Relaxed point defects in Ga3MgGeP5 (I-42d)

Each is one defect in a periodic cell, named by the atoms that it adds and removes. Nearby atoms may have rearranged, and its site needn't be the most stable one. Unless it was free, the lattice is the bulk crystal's, which may come from another functional.

One Mg vacancy (Ga48Ge16Mg15P80, charge -1, atomic moments summing to 0.5 μB), relaxed in r2SCAN:
159
Lattice="11.0938 0 0 5.5469 11.0938 0 2.7735 -2.7735 27.2256" pbc="T T T"
Ga 5.549 0 0.016
Ga 11.095 0 0.019
Ga 2.777 2.774 0.014
Ga 8.321 2.772 0.014
Ga 5.549 5.547 0.014
Ga 11.094 5.548 0.013
Ga 8.32 8.322 0.014
Ga 13.864 8.319 0.014
P 1.479 1.298 1.349
P 4.08 4.245 1.35
P 9.625 4.245 1.348
P 7.017 6.848 1.349
P 15.165 9.793 1.347
P 7.014 1.304 1.351
P 12.561 6.847 1.351
P 9.629 9.788 1.35
Mg 5.548 2.778 2.724
Mg 11.095 2.768 2.708
Mg 5.548 8.325 2.709
Mg 11.094 8.314 2.725
Ge 2.781 -0.004 2.793
Ge 8.316 -0.001 2.792
Ge 8.321 5.545 2.791
Ge 13.868 5.546 2.791
P 4.118 1.347 4.164
P 9.659 1.347 4.152
P 6.988 4.2 4.167
P 12.536 4.184 4.154
P 4.111 6.904 4.153
P 9.657 6.887 4.166
P 6.988 9.739 4.154
P 12.531 9.739 4.164
Ga 5.55 -0.006 5.503
Ga 11.097 -0.002 5.483
Ga 2.77 2.757 5.538
Ga 8.325 2.764 5.535
Ga 11.096 5.523 5.483
Ga 5.55 5.564 5.484
Ga 8.323 8.32 5.537
Ga 13.88 8.328 5.538
P 4.21 4.155 6.83
P 12.436 6.932 6.829
P 6.913 1.379 6.861
P 12.427 1.382 6.856
P 9.759 4.128 6.86
P 6.885 6.958 6.859
P 9.732 9.709 6.862
P 15.313 9.707 6.856
Ga 8.322 5.543 8.142
Ga 13.87 5.544 8.148
Ga 2.712 -0.029 8.222
Ga 8.383 0.018 8.219
Ga 5.551 2.766 8.205
Ga 11.093 8.32 8.203
Ga 11.073 2.712 8.277
Ga 5.578 8.379 8.277
P 4.098 1.426 9.498
P 6.997 4.116 9.499
P 12.542 4.116 9.497
P 9.649 6.971 9.498
P 15.197 6.976 9.496
P 12.542 9.663 9.497
P 9.767 1.308 9.682
P 6.872 9.785 9.683
Ge 8.353 2.749 10.837
Ge 8.291 8.344 10.829
Mg 5.547 0 10.927
Ge 13.835 2.739 10.875
Mg 5.542 5.541 10.927
Mg 11.102 5.551 10.928
Ge 13.902 8.353 10.872
P 12.428 1.339 12.07
P 15.302 9.758 12.071
P 7.024 1.477 12.271
P 4.066 4.064 12.275
P 9.627 4.072 12.272
P 7.017 7.023 12.269
P 12.576 7.031 12.274
P 9.616 9.615 12.268
Ga 2.704 0.021 13.5
Ga 8.386 -0.023 13.504
Ga 11.121 2.707 13.505
Ga 16.615 8.385 13.502
Ga 5.543 2.764 13.585
Ga 8.319 5.546 13.58
Ga 13.866 5.546 13.593
Ga 11.096 8.328 13.584
P 6.874 -1.296 14.885
P 12.388 -1.302 14.893
P 4.217 1.293 14.883
P 9.797 1.301 14.894
P 6.842 4.246 14.917
P 12.392 4.209 14.887
P 9.796 6.848 14.917
P 15.341 6.886 14.886
Mg 8.324 2.767 16.248
Mg 8.314 8.328 16.247
Ge 5.545 -0.001 16.302
Ge 11.094 0.001 16.32
Mg 13.87 2.769 16.259
Ge 11.098 5.525 16.32
Ge 5.541 5.57 16.321
Mg 13.863 8.325 16.261
P 4.199 -1.337 17.698
P 9.745 -1.332 17.71
P 6.891 1.338 17.696
P 12.442 1.334 17.71
P 9.741 4.206 17.709
P 15.288 4.222 17.703
P 6.898 6.89 17.71
P 12.443 6.874 17.704
Ga 5.547 2.778 19.011
Ga 11.093 2.77 19.022
Ga 11.093 8.319 19.013
Ga 16.641 8.326 19.022
Ga 8.316 0.001 19.066
Ga 13.868 -0.001 19.067
Ga 8.32 5.547 19.072
Ga 13.866 5.548 19.074
P 6.932 -1.434 20.397
P 12.482 -1.431 20.403
P 4.16 1.436 20.394
P 9.704 1.432 20.4
P 6.932 4.114 20.4
P 12.48 4.113 20.403
P 9.709 6.98 20.398
P 15.255 6.982 20.401
Ga 5.545 0.002 21.714
Ga 11.093 0.002 21.72
Ga 11.094 5.548 21.72
Ga 16.641 5.549 21.72
Ga 8.32 2.773 21.771
Ga 13.869 2.773 21.771
Ga 8.323 8.32 21.77
Ga 13.868 8.322 21.769
P 4.123 -1.332 23.092
P 9.67 -1.334 23.093
P 6.971 1.331 23.092
P 12.519 1.334 23.094
P 9.669 4.214 23.093
P 15.218 4.214 23.093
P 6.973 6.882 23.093
P 12.518 6.883 23.093
Ge 8.321 -0.001 24.468
Ge 13.868 0 24.468
Mg 5.548 2.773 24.535
Mg 11.094 2.774 24.535
Ge 8.32 5.547 24.467
Ge 13.867 5.548 24.466
Mg 11.092 8.322 24.536
Mg 16.642 8.321 24.536
P 7.017 -1.309 25.902
P 12.566 -1.308 25.904
P 9.626 1.307 25.902
P 15.173 1.308 25.903
P 7.016 4.24 25.903
P 12.562 4.242 25.902
P 9.622 6.855 25.902
P 15.172 6.855 25.901

One Ga vacancy (Ga47Ge16Mg16P80, charge -3), relaxed in r2SCAN:
159
Lattice="11.0938 0 0 5.5469 11.0938 0 2.7735 -2.7735 27.2256" pbc="T T T"
Ga 11.093 11.092 0.002
Ga 2.718 2.719 0.07
Ga 13.921 8.373 0.071
P 1.408 1.133 1.158
P 15.23 9.962 1.159
P 7.015 1.308 1.323
P 4.079 4.248 1.318
P 9.619 4.221 1.317
P 12.557 6.847 1.319
P 7.017 6.874 1.318
P 9.621 9.788 1.325
Mg 11.151 2.661 2.533
Mg 5.487 8.436 2.534
Ge 8.329 -0.09 2.669
Ge 2.76 0.093 2.669
Mg 5.543 2.767 2.658
Ge 8.317 5.549 2.704
Ge 13.863 5.546 2.725
Mg 11.096 8.33 2.659
P 9.641 1.337 4.058
P 4.131 1.352 4.141
P 6.986 4.2 4.102
P 12.506 4.167 4.071
P 4.129 6.927 4.068
P 9.649 6.897 4.1
P 12.511 9.743 4.141
P 6.997 9.76 4.058
Ga 5.549 0.002 5.43
Ga 11.094 0.004 5.354
Ga 2.772 2.777 5.436
Ga 8.333 2.758 5.421
Ga 11.088 5.53 5.381
Ga 5.543 5.562 5.381
Ga 8.305 8.34 5.423
Ga 13.869 8.317 5.438
P 6.901 1.392 6.8
P 12.428 1.381 6.777
P 4.206 4.166 6.781
P 9.75 4.152 6.782
P 6.887 6.939 6.78
P 12.431 6.925 6.779
P 9.74 9.705 6.797
P 15.307 9.714 6.776
Ga 2.761 -0.002 8.087
Ga 8.327 -0.004 8.087
Ga 5.547 2.778 8.144
Ga 11.094 2.766 8.14
Ga 8.318 5.545 8.079
Ga 13.864 5.545 8.081
Ga 5.542 8.324 8.139
Ga 11.088 8.312 8.141
P 4.101 1.424 9.472
P 9.653 1.424 9.482
P 6.989 4.127 9.477
P 12.535 4.121 9.474
P 9.648 6.965 9.477
P 15.195 6.97 9.474
P 6.978 9.671 9.483
P 12.531 9.668 9.472
Ge 8.319 2.775 10.841
Ge 13.866 2.773 10.839
Ge 8.317 8.321 10.837
Ge 13.863 8.32 10.835
Mg 5.543 0.001 10.902
Mg 11.089 0.001 10.916
Mg 11.094 5.545 10.906
Mg 5.546 5.551 10.906
P 7.012 1.467 12.278
P 12.562 1.469 12.281
P 4.08 4.08 12.278
P 9.627 4.08 12.281
P 7.014 7.016 12.281
P 12.56 7.015 12.28
P 9.625 9.626 12.278
P 15.169 9.622 12.281
Ga 2.775 0.001 13.615
Ga 8.321 0.001 13.613
Ga 5.547 2.774 13.61
Ga 11.094 2.774 13.612
Ga 8.321 5.549 13.616
Ga 13.868 5.547 13.615
Ga 11.093 8.321 13.61
Ga 16.641 8.32 13.612
P 6.847 -1.303 14.944
P 12.396 -1.305 14.946
P 4.248 1.305 14.948
P 9.795 1.304 14.948
P 6.848 4.242 14.946
P 12.394 4.243 14.947
P 9.793 6.855 14.95
P 15.342 6.851 14.947
Mg 8.322 2.775 16.314
Mg 13.868 2.775 16.315
Mg 8.321 8.323 16.319
Mg 13.868 8.323 16.308
Ge 5.548 0 16.389
Ge 11.096 -0.002 16.389
Ge 5.551 5.548 16.39
Ge 11.096 5.55 16.39
P 9.744 -1.341 17.747
P 6.9 1.335 17.749
P 15.29 4.215 17.75
P 12.447 6.891 17.747
P 4.2 -1.335 17.754
P 12.447 1.336 17.75
P 9.741 4.215 17.751
P 6.898 6.887 17.754
Ga 8.318 -0.01 19.133
Ga 13.867 -0.003 19.142
Ga 5.548 2.774 19.081
Ga 11.095 2.776 19.081
Ga 8.322 5.553 19.143
Ga 13.873 5.56 19.134
Ga 11.097 8.319 19.089
Ga 16.644 8.327 19.09
P 4.162 1.431 20.44
P 9.707 1.417 20.425
P 6.937 4.114 20.441
P 12.485 4.131 20.427
P 9.704 6.985 20.449
P 15.257 6.982 20.45
P 6.938 -1.436 20.452
P 12.49 -1.437 20.452
Ga 5.529 -0.021 21.798
Ga 11.094 -0.002 21.787
Ga 8.328 2.759 21.811
Ga 13.865 2.787 21.809
Ga 11.097 5.549 21.788
Ga 16.663 5.564 21.798
Ga 8.323 8.317 21.866
Ga 13.871 8.317 21.854
P 6.978 1.317 23.114
P 12.52 1.357 23.092
P 9.669 4.193 23.094
P 15.211 4.229 23.114
P 9.702 -1.36 23.152
P 4.102 -1.321 23.164
P 6.991 6.867 23.165
P 12.488 6.906 23.154
Ge 8.328 -0.017 24.508
Ge 13.86 5.561 24.508
Ge 13.778 -0.012 24.555
Mg 5.548 2.774 24.558
Mg 11.093 2.773 24.557
Ge 8.412 5.563 24.556
Mg 10.977 8.264 24.683
Mg 16.756 8.377 24.684
P 6.998 -1.312 25.901
P 9.616 1.315 25.911
P 15.189 1.301 25.892
P 6.999 4.248 25.891
P 12.57 4.233 25.911
P 15.189 6.857 25.9
P 12.731 -1.368 26.062
P 9.458 6.916 26.065
Ga 11.139 -0.062 27.144
Ga 11.047 5.608 27.147
Ga 13.875 2.748 27.221
Ga 8.31 2.799 27.221

One Ga vacancy (Ga47Ge16Mg16P80, charge -2, atomic moments summing to 0.5 μB), relaxed in r2SCAN:
159
Lattice="11.0938 0 0 5.5469 11.0938 0 2.7735 -2.7735 27.2256" pbc="T T T"
Ga 5.549 -0.001 0.008
Ga 2.712 2.726 0.024
Ga 13.931 8.368 0.028
P 1.368 1.197 1.209
P 15.271 9.903 1.21
P 7.035 1.309 1.313
P 4.065 4.225 1.316
P 9.623 4.243 1.316
P 7.015 6.853 1.314
P 12.571 6.871 1.317
P 9.606 9.786 1.313
Mg 11.115 2.716 2.589
Mg 5.521 8.38 2.588
Ge 8.355 -0.053 2.682
Ge 2.735 0.051 2.679
Mg 5.555 2.763 2.655
Ge 8.318 5.548 2.716
Ge 13.863 5.547 2.723
Mg 11.085 8.333 2.658
P 9.649 1.348 4.083
P 4.113 1.351 4.107
P 6.989 4.197 4.106
P 12.517 4.184 4.083
P 4.12 6.909 4.081
P 9.647 6.898 4.104
P 6.989 9.747 4.083
P 12.526 9.743 4.113
Ga 5.544 0.002 5.407
Ga 11.092 0.002 5.375
Ga 2.772 2.773 5.439
Ga 8.323 2.76 5.441
Ga 11.087 5.54 5.396
Ga 5.547 5.554 5.396
Ga 8.314 8.334 5.442
Ga 13.868 8.32 5.44
P 6.886 1.388 6.79
P 12.429 1.385 6.777
P 4.204 4.16 6.778
P 9.748 4.156 6.779
P 6.889 6.936 6.78
P 12.434 6.931 6.778
P 9.751 9.707 6.79
P 15.304 9.709 6.776
Ga 2.766 0 8.084
Ga 8.321 -0.005 8.083
Ga 5.543 2.774 8.145
Ga 11.09 2.767 8.14
Ga 8.317 5.544 8.085
Ga 13.864 5.543 8.083
Ga 5.545 8.323 8.14
Ga 11.092 8.316 8.144
P 4.1 1.422 9.47
P 9.648 1.422 9.473
P 6.985 4.124 9.472
P 12.531 4.12 9.468
P 9.649 6.968 9.47
P 15.195 6.971 9.467
P 6.983 9.671 9.473
P 12.532 9.67 9.47
Ge 8.318 2.775 10.837
Ge 13.865 2.775 10.837
Ge 8.317 8.32 10.835
Ge 13.863 8.319 10.835
Mg 5.544 0 10.904
Mg 11.09 0.001 10.91
Mg 11.092 5.546 10.904
Mg 5.544 5.55 10.905
P 7.013 1.468 12.275
P 12.561 1.469 12.276
P 4.079 4.08 12.276
P 9.627 4.078 12.276
P 7.013 7.016 12.277
P 12.559 7.015 12.277
P 9.625 9.625 12.276
P 15.17 9.623 12.277
Ga 2.774 0.001 13.612
Ga 8.321 0.001 13.611
Ga 5.547 2.774 13.608
Ga 11.094 2.774 13.609
Ga 8.322 5.548 13.612
Ga 13.867 5.547 13.613
Ga 11.093 8.321 13.609
Ga 16.64 8.319 13.609
P 6.847 -1.302 14.944
P 12.397 -1.307 14.945
P 4.247 1.306 14.946
P 9.795 1.304 14.947
P 6.849 4.243 14.944
P 12.393 4.243 14.947
P 15.342 6.85 14.947
P 9.792 6.855 14.949
Mg 8.322 2.775 16.312
Mg 13.867 2.775 16.313
Mg 8.321 8.324 16.32
Mg 13.869 8.323 16.306
Ge 5.548 0.002 16.386
Ge 11.097 -0.002 16.386
Ge 5.552 5.547 16.389
Ge 11.096 5.55 16.388
P 9.744 -1.339 17.749
P 12.449 6.889 17.748
P 4.202 -1.334 17.758
P 6.899 1.336 17.752
P 12.447 1.335 17.753
P 9.741 4.215 17.753
P 15.29 4.213 17.753
P 6.897 6.885 17.758
Ga 8.317 -0.009 19.129
Ga 13.868 -0.002 19.14
Ga 5.549 2.775 19.082
Ga 11.096 2.776 19.077
Ga 8.323 5.552 19.141
Ga 13.875 5.559 19.13
Ga 11.1 8.319 19.087
Ga 16.641 8.326 19.087
P 4.163 1.43 20.445
P 9.707 1.417 20.424
P 6.937 4.115 20.448
P 12.486 4.129 20.426
P 9.706 6.986 20.449
P 6.942 -1.437 20.457
P 12.488 -1.438 20.451
P 15.253 6.985 20.454
Ga 5.532 -0.023 21.79
Ga 11.09 -0.004 21.774
Ga 8.326 2.755 21.806
Ga 13.867 2.789 21.803
Ga 11.101 5.551 21.773
Ga 16.659 5.567 21.789
Ga 8.322 8.316 21.853
Ga 13.871 8.318 21.86
P 6.978 1.312 23.115
P 12.511 1.36 23.086
P 9.676 4.191 23.087
P 15.211 4.233 23.115
P 9.714 -1.363 23.164
P 4.101 -1.325 23.162
P 6.989 6.872 23.163
P 12.475 6.911 23.165
Ge 8.328 -0.021 24.499
Ge 13.778 -0.002 24.52
Mg 5.548 2.773 24.543
Ge 8.41 5.555 24.521
Ge 13.863 5.568 24.498
Mg 11.093 2.774 24.556
Mg 10.952 8.258 24.698
Mg 16.781 8.384 24.699
P 6.996 -1.32 25.9
P 9.613 1.309 25.909
P 15.174 1.309 25.887
P 7.014 4.242 25.885
P 12.572 4.242 25.906
P 15.194 6.865 25.902
P 12.778 -1.338 26.093
P 9.41 6.889 26.094
Ga 11.148 -0.04 27.145
Ga 11.039 5.59 27.144
Ga 8.304 2.779 27.222
Ga 13.88 2.77 27.221

One Ge vacancy (Ga48Ge15Mg16P80, charge -4), relaxed in r2SCAN:
159
Lattice="11.0938 0 0 5.5469 11.0938 0 2.7735 -2.7735 27.2256" pbc="T T T"
P 1.468 1.304 1.327
P 7.012 1.305 1.332
P 4.082 4.243 1.329
P 9.631 4.242 1.332
P 7.014 6.851 1.329
P 12.56 6.853 1.329
P 9.63 9.788 1.328
P 15.175 9.79 1.329
Mg 5.545 2.773 2.689
Mg 11.095 2.77 2.687
Mg 5.548 8.322 2.686
Mg 11.094 8.32 2.689
Ge 2.774 -0.002 2.752
Ge 8.319 -0.002 2.754
Ge 8.321 5.546 2.755
Ge 13.867 5.547 2.754
P 4.106 1.348 4.126
P 9.655 1.346 4.124
P 6.988 4.195 4.127
P 12.534 4.193 4.124
P 4.111 6.897 4.124
P 9.656 6.894 4.128
P 6.988 9.744 4.126
P 12.534 9.742 4.128
Ga 5.546 -0.002 5.449
Ga 11.094 -0.002 5.449
Ga 5.549 5.548 5.449
Ga 11.097 5.543 5.449
Ga 2.772 2.769 5.5
Ga 8.324 2.769 5.498
Ga 8.321 8.318 5.498
Ga 13.873 8.319 5.5
P 6.893 1.381 6.808
P 12.431 1.385 6.812
P 4.208 4.155 6.804
P 9.756 4.152 6.81
P 6.886 6.939 6.812
P 12.436 6.936 6.805
P 9.747 9.708 6.809
P 15.304 9.705 6.813
Ga 8.32 5.543 8.137
Ga 13.868 5.544 8.139
Ga 2.764 -0.005 8.154
Ga 8.329 0.001 8.155
Ga 5.543 2.762 8.19
Ga 11.095 2.771 8.209
Ga 5.547 8.321 8.21
Ga 11.099 8.327 8.19
P 4.094 1.431 9.487
P 9.657 1.424 9.512
P 6.978 4.121 9.47
P 12.546 4.121 9.493
P 9.659 6.972 9.469
P 15.185 6.974 9.493
P 6.985 9.666 9.513
P 12.546 9.66 9.488
Mg 5.546 0 10.919
Ge 8.304 2.79 10.886
Ge 13.85 2.757 10.914
Mg 5.534 5.537 10.935
Mg 11.103 5.558 10.935
Ge 8.336 8.302 10.891
Ge 13.883 8.337 10.918
Mg 11.095 0 11.008
P 6.977 1.48 12.257
P 12.565 1.472 12.331
P 4.078 4.085 12.303
P 9.627 4.108 12.255
P 7.008 6.986 12.257
P 12.56 7.008 12.304
P 9.663 9.616 12.258
P 15.168 9.627 12.33
Ga 8.321 5.549 13.629
Ga 2.715 -0.127 13.681
Ga 8.378 0.133 13.681
Ga 10.969 2.711 13.676
Ga 5.539 2.766 13.652
Ga 13.869 5.55 13.678
Ga 11.101 8.331 13.652
Ga 16.764 8.389 13.677
P 6.878 -1.283 14.939
P 4.215 1.286 14.938
P 12.376 4.211 14.941
P 15.359 6.888 14.943
P 12.258 -1.163 15.006
P 9.928 1.168 15.005
P 6.871 4.225 14.974
P 9.768 6.873 14.976
Mg 8.422 2.663 16.213
Mg 8.214 8.433 16.215
Ge 5.545 0.001 16.369
Mg 13.771 2.673 16.377
Ge 11.087 5.533 16.372
Ge 5.554 5.565 16.373
Mg 13.96 8.424 16.378
P 4.165 -1.318 17.736
P 9.853 -1.203 17.684
P 12.329 1.207 17.682
P 6.924 1.322 17.734
P 9.748 4.174 17.737
P 15.278 4.195 17.705
P 6.889 6.922 17.741
P 12.454 6.902 17.706
Ga 8.373 -0.107 19.033
Ga 13.807 0.111 19.032
Ga 11.194 2.703 18.976
Ga 5.552 2.759 19.011
Ga 8.319 5.547 19.045
Ga 11.085 8.339 19.011
Ga 16.533 8.393 18.978
Ga 13.866 5.548 19.077
P 6.904 -1.43 20.435
P 12.477 -1.433 20.387
P 4.185 1.434 20.433
P 9.706 1.437 20.388
P 6.933 4.114 20.404
P 12.469 4.128 20.418
P 9.704 6.984 20.403
P 15.26 6.968 20.42
Ga 5.545 0.004 21.731
Ga 11.092 0.003 21.667
Ga 8.337 2.762 21.744
Ga 16.632 5.538 21.708
Ga 11.1 5.56 21.707
Ga 8.301 8.336 21.742
Ga 13.874 2.783 21.753
Ga 13.858 8.316 21.754
P 4.115 -1.338 23.104
P 9.676 -1.333 23.083
P 6.979 1.339 23.106
P 12.511 1.337 23.084
P 9.669 4.219 23.09
P 15.219 4.204 23.115
P 6.971 6.877 23.09
P 12.513 6.892 23.114
Ge 8.331 -0.001 24.435
Ge 13.856 0.002 24.433
Ge 8.319 5.547 24.439
Ge 13.866 5.548 24.444
Mg 5.549 2.764 24.527
Mg 11.093 2.775 24.506
Mg 11.09 8.331 24.528
Mg 16.64 8.321 24.506
P 7.026 -1.298 25.895
P 12.56 -1.303 25.892
P 9.629 1.304 25.893
P 15.161 1.298 25.895
P 7.02 4.241 25.895
P 12.563 4.24 25.892
P 9.621 6.851 25.895
P 15.172 6.853 25.892
Ga 2.773 -2.772 27.21
Ga 8.324 -2.773 27.212
Ga 5.549 0.001 27.212
Ga 11.096 0 27.216
Ga 8.324 2.772 27.211
Ga 13.868 2.773 27.213
Ga 11.095 5.547 27.212
Ga 16.643 5.548 27.212

One Ge vacancy (Ga48Ge15Mg16P80, charge -2), relaxed in r2SCAN:
159
Lattice="11.0938 0 0 5.5469 11.0938 0 2.7735 -2.7735 27.2256" pbc="T T T"
P 1.471 1.3 1.325
P 7.018 1.305 1.328
P 4.08 4.244 1.326
P 9.628 4.243 1.327
P 7.016 6.85 1.326
P 12.563 6.848 1.328
P 9.625 9.79 1.326
P 15.17 9.794 1.326
Mg 5.545 2.771 2.682
Mg 11.098 2.771 2.679
Ge 8.32 5.545 2.75
Mg 5.543 8.32 2.678
Mg 11.095 8.321 2.682
Ge 2.77 -0.005 2.754
Ge 8.322 0.003 2.755
Ge 13.868 5.544 2.754
P 4.108 1.345 4.126
P 9.663 1.352 4.128
P 6.987 4.193 4.125
P 12.532 4.191 4.129
P 4.109 6.898 4.128
P 9.654 6.897 4.124
P 6.979 9.738 4.128
P 12.533 9.745 4.128
Ga 5.547 -0.002 5.448
Ga 5.549 5.544 5.44
Ga 11.092 5.546 5.44
Ga 11.095 -0.001 5.452
Ga 2.775 2.765 5.495
Ga 8.329 2.775 5.492
Ga 8.313 8.312 5.493
Ga 13.869 8.323 5.494
P 6.895 1.392 6.807
P 12.436 1.384 6.824
P 4.213 4.15 6.805
P 9.756 4.162 6.82
P 6.885 6.928 6.82
P 12.427 6.942 6.804
P 9.746 9.698 6.808
P 15.3 9.706 6.822
Ga 2.782 -0.004 8.143
Ga 8.312 0 8.142
Ga 13.867 5.546 8.105
Ga 5.566 2.779 8.191
Ga 11.096 2.774 8.199
Ga 8.321 5.545 8.152
Ga 5.545 8.318 8.198
Ga 11.075 8.313 8.191
P 4.144 1.421 9.489
P 9.646 1.427 9.505
P 6.986 4.132 9.526
P 12.548 4.143 9.48
P 15.186 6.95 9.48
P 9.652 6.961 9.526
P 6.992 9.665 9.506
P 12.496 9.672 9.489
Ge 13.931 2.821 10.832
Ge 13.805 8.274 10.831
Mg 11.093 0 10.947
Ge 8.321 2.773 10.907
Ge 8.319 8.322 10.908
Mg 5.547 0.001 10.999
Mg 11.088 5.51 10.974
Mg 5.552 5.585 10.975
P 12.605 1.528 12.184
P 15.128 9.568 12.186
P 7.05 1.451 12.345
P 4.109 4.094 12.317
P 12.529 7.004 12.315
P 9.586 9.649 12.344
P 9.63 4.051 12.353
P 7.008 7.047 12.354
Ga 8.418 -0.056 13.608
Ga 2.673 0.063 13.609
Ga 11.143 2.69 13.611
Ga 16.59 8.409 13.614
Ga 5.562 2.765 13.676
Ga 8.321 5.55 13.699
Ga 13.865 5.55 13.663
Ga 11.076 8.336 13.672
P 11.906 -0.814 14.871
P 10.279 0.82 14.868
P 6.89 -1.315 14.958
P 4.204 1.318 14.96
P 6.963 4.126 15.026
P 12.362 4.246 14.959
P 15.369 6.85 14.96
P 9.679 6.972 15.026
Mg 8.616 2.463 16.28
Mg 8.022 8.628 16.282
Ge 5.548 0.001 16.362
Mg 13.785 2.734 16.422
Ge 5.606 5.523 16.379
Ge 11.032 5.571 16.38
Mg 13.946 8.363 16.422
P 4.15 -1.293 17.721
P 9.835 -1.238 17.688
P 12.349 1.241 17.686
P 6.941 1.298 17.721
P 9.762 4.15 17.727
P 15.306 4.217 17.723
P 6.874 6.942 17.729
P 12.424 6.88 17.722
Ga 11.209 2.71 19.013
Ga 5.577 2.766 19.014
Ga 8.319 5.546 19.029
Ga 11.062 8.332 19.014
Ga 16.523 8.386 19.014
Ga 8.374 -0.127 19.055
Ga 13.807 0.128 19.054
Ga 13.864 5.548 19.096
P 6.887 -1.432 20.423
P 12.483 -1.431 20.385
P 4.202 1.435 20.419
P 9.702 1.433 20.384
P 6.947 4.124 20.391
P 12.479 4.133 20.432
P 9.691 6.973 20.39
P 15.252 6.962 20.43
Ga 5.544 0.004 21.737
Ga 11.093 0.002 21.672
Ga 8.34 2.765 21.746
Ga 16.637 5.535 21.715
Ga 11.095 5.565 21.713
Ga 8.299 8.331 21.745
Ga 13.885 2.778 21.752
Ga 13.846 8.317 21.752
P 4.113 -1.34 23.098
P 9.663 -1.33 23.073
P 6.981 1.34 23.099
P 12.522 1.332 23.073
P 9.668 4.221 23.085
P 15.219 4.205 23.108
P 6.972 6.875 23.087
P 12.514 6.892 23.108
Ge 8.33 0.002 24.442
Ge 13.86 0.001 24.439
Ge 8.321 5.546 24.444
Ge 13.867 5.548 24.447
Mg 5.55 2.766 24.527
Mg 11.1 2.773 24.5
Mg 11.088 8.329 24.529
Mg 16.633 8.323 24.501
P 7.024 -1.301 25.89
P 12.557 -1.308 25.883
P 9.632 1.31 25.886
P 15.167 1.301 25.891
P 7.019 4.241 25.893
P 12.564 4.237 25.887
P 9.619 6.853 25.893
P 15.171 6.856 25.889
Ga 8.323 -2.771 27.211
Ga 13.864 -2.77 27.208
Ga 5.55 0 27.209
Ga 11.097 0.001 27.208
Ga 8.325 2.773 27.209
Ga 13.869 2.773 27.21
Ga 11.095 5.546 27.207
Ga 16.64 5.548 27.209
